Relaxed surfaces of TlHf2S4 (P2/c)

Miller indices refer to the conventional cell with roughly a = 7.9 Å, b = 7.2 Å, c = 6.2 Å, beta = 90.1°. A slab's termination, or an adsorbate's site, needn't be the most stable one. Unless it was free, the lattice is the bulk crystal's, which may come from another functional.

A (100) slab (8 Hf, 16 S and 4 Tl atoms), relaxed in r2SCAN:
28
Lattice="6.2497 0 0 0 7.2171 0 0 0 30.9735" pbc="T T F"
Tl 1.571 0.914 7.902
S 5.733 0.915 9.999
S 2.602 2.709 10.009
S 5.735 4.507 9.993
S 2.593 6.322 10.005
Hf 1.563 0.914 11.536
Hf 4.696 2.728 11.487
Hf 1.536 4.513 11.487
Hf 4.7 6.299 11.45
S 3.667 0.898 12.968
S 0.511 2.724 12.987
S 3.636 4.517 12.951
S 0.513 6.314 12.986
Tl 4.678 6.093 15.441
Tl 1.586 1.125 15.533
S 5.751 0.904 17.988
S 2.627 2.701 18.022
S 5.753 4.493 17.987
S 2.597 6.32 18.005
Hf 4.701 6.303 19.438
Hf 1.563 0.918 19.523
Hf 4.728 2.705 19.486
Hf 1.567 4.49 19.486
S 3.671 0.895 20.969
S 0.528 2.711 20.98
S 3.661 4.508 20.964
S 0.53 6.302 20.974
Tl 4.693 6.303 23.071

A (100) slab (8 Hf, 16 S and 4 Tl atoms), relaxed in r2SCAN with the first 10 atoms held:
28
Lattice="6.2497 0 0 0 7.2171 0 0 0 28.4689" pbc="T T F"
Hf 1.562 0.911 11.493
Hf 4.687 2.707 11.493
Hf 1.562 4.51 11.493
Hf 4.687 6.306 11.493
S 3.651 0.9 12.982
S 0.516 2.714 12.974
S 3.641 4.503 12.974
S 0.526 6.317 12.982
Tl 1.569 1.13 15.487
Tl 4.694 6.087 15.487
Tl 1.69 0.924 7.816
Tl 4.815 6.293 7.816
S 5.731 0.904 9.981
S 2.609 2.709 9.99
S 5.734 4.508 9.99
S 2.606 6.313 9.981
S 5.751 0.893 18.009
S 2.623 2.706 18.008
S 5.748 4.511 18.008
S 2.626 6.324 18.009
Hf 1.584 0.906 19.534
Hf 4.706 2.707 19.492
Hf 1.582 4.51 19.492
Hf 4.709 6.311 19.534
S 0.538 2.714 20.941
S 3.662 4.503 20.941
S 3.674 0.909 20.952
S 0.549 6.308 20.952
